Relaxed structures: R-3m RbHoS2(11-20) on I4/mmm Bi2O2Se(101)

1 cell of RbHoS2(11-20) on 2 of Bi2O2Se(101), with [1-100] along [1-1-1]; the film is strained by −2.2% and −3.8% in the plane and +1.6% along its normal. The learned potential PET-MAD placed the film on the substrate, for up to three pairs of terminations. DFT then relaxed up to 6 Å on each side of the interface, with the rest of the substrate held and the rest of the film rigid, and the same atoms of each slab alone.

The interface (24 Bi, 9 Ho, 24 O, 9 Rb, 18 S and 12 Se atoms), relaxed in r2SCAN+rVV10:
96
Lattice="1.9422 6.4131 0 -7.769 0 0 0 0 53.76" pbc="T T F"
Bi -3.9 1.358 6.798
Bi -0.015 1.358 6.798
O -5.828 2.594 6.974
O -1.944 2.594 6.974
Se -3.879 5.837 7.898
Se 0.006 5.837 7.898
O -3.885 2.232 8.777
O -0.001 2.232 8.777
Bi -5.829 3.426 8.986
Bi -1.945 3.426 8.986
Bi -3.886 0.46 10.372
Bi -0.001 0.46 10.372
O -5.827 1.754 10.657
O -1.942 1.754 10.657
Se -3.885 4.706 11.578
Se 0 4.706 11.578
O -3.884 1.205 12.503
O 0 1.205 12.503
Bi -5.827 2.407 12.885
Bi -1.942 2.407 12.885
Bi -5.827 5.828 13.972
Bi -1.942 5.828 13.972
O -5.827 0.617 14.354
O -1.942 0.617 14.354
Se -3.885 3.529 15.28
Se 0 3.529 15.28
O -3.884 0.029 16.205
O 0 0.029 16.205
Bi -5.827 1.231 16.587
Bi -1.942 1.231 16.587
Bi -5.827 4.652 17.674
Bi -1.942 4.652 17.674
O -3.885 5.854 18.056
O 0 5.854 18.056
Se -3.885 2.353 18.982
Se 0 2.353 18.982
O -5.827 5.265 19.907
O -1.942 5.265 19.907
Bi -5.827 0.054 20.289
Bi -1.942 0.054 20.289
Bi -5.827 3.475 21.377
Bi -1.942 3.475 21.377
O -3.885 4.677 21.759
O 0 4.677 21.759
Se -3.901 1.161 22.695
Se -0.06 1.211 22.718
O -1.957 4.037 23.571
O -5.82 4.09 23.657
Bi 0.041 5.235 23.996
Bi -3.853 5.34 24.007
Bi -1.829 2.249 24.903
Bi -5.863 2.385 25.377
O -0.115 3.515 25.484
O -3.708 3.495 25.627
Se -7.736 0.069 26.289
Se -2.105 6.353 26.317
O -5.89 3.216 27.337
Bi -3.64 4.345 27.571
Bi 0.146 4.613 27.749
O -1.763 3.371 28.192
Rb -6.139 1.032 29.119
S -3.175 0.644 29.999
S 0.873 4.04 30.213
Ho -1.488 2.598 30.251
S -0.176 1.061 32.067
Ho -0.256 5.742 32.094
Rb -5.081 2.443 32.181
S -2.387 4.053 32.166
Rb -4.175 5.756 34.104
S -3.257 0.764 34.176
Ho -1.227 2.513 34.188
S 0.813 4.234 34.161
S -0.14 1.004 36.203
Rb -5.115 2.51 36.203
S -2.321 4.012 36.202
Ho -0.26 5.711 36.202
S -3.292 0.805 38.246
Ho -1.231 2.504 38.246
S 0.831 4.21 38.247
Rb -4.144 5.717 38.246
S -0.14 1.004 40.291
Rb -5.115 2.51 40.29
S -2.321 4.012 40.289
Ho -0.26 5.711 40.289
Ho -1.231 2.506 42.297
Rb -4.144 5.715 42.329
S -3.269 0.778 42.371
S 0.808 4.238 42.373
S -0.085 0.966 44.368
S -2.375 4.054 44.37
Rb -5.113 2.508 44.514
Ho -0.258 5.714 44.543
Ho -1.23 2.509 46.112
S -3.193 0.894 46.548
S 0.736 4.122 46.545
Rb -4.147 5.715 46.898

The strained slab of R-3m RbHoS2(11-20) alone (9 Ho, 9 Rb and 18 S atoms), relaxed in r2SCAN+rVV10:
36
Lattice="1.9422 6.4131 0 -7.769 0 0 0 0 30.72" pbc="T T F"
Rb -4.154 5.714 6.739
S -3.188 0.892 7.108
S 0.712 4.116 7.109
Ho -1.239 2.505 7.553
Rb -5.122 2.504 9.125
Ho -0.267 5.711 9.082
S -0.108 0.969 9.267
S -2.37 4.042 9.267
S -3.266 0.767 11.253
Ho -1.239 2.504 11.34
S 0.79 4.241 11.252
Rb -4.152 5.713 11.287
S -0.148 1.001 13.317
Rb -5.123 2.507 13.316
S -2.329 4.009 13.316
Ho -0.268 5.708 13.316
S -3.3 0.803 15.36
Ho -1.239 2.501 15.36
S 0.823 4.208 15.361
Rb -4.152 5.714 15.36
S -0.148 1.001 17.404
Rb -5.123 2.507 17.404
S -2.329 4.009 17.404
Ho -0.268 5.708 17.403
Ho -1.239 2.503 19.411
Rb -4.152 5.713 19.443
S -3.277 0.775 19.485
S 0.8 4.236 19.487
S -0.093 0.963 21.482
S -2.383 4.051 21.484
Rb -5.121 2.505 21.628
Ho -0.266 5.711 21.657
Ho -1.238 2.506 23.226
S -3.201 0.891 23.662
S 0.728 4.119 23.659
Rb -4.155 5.712 24.012
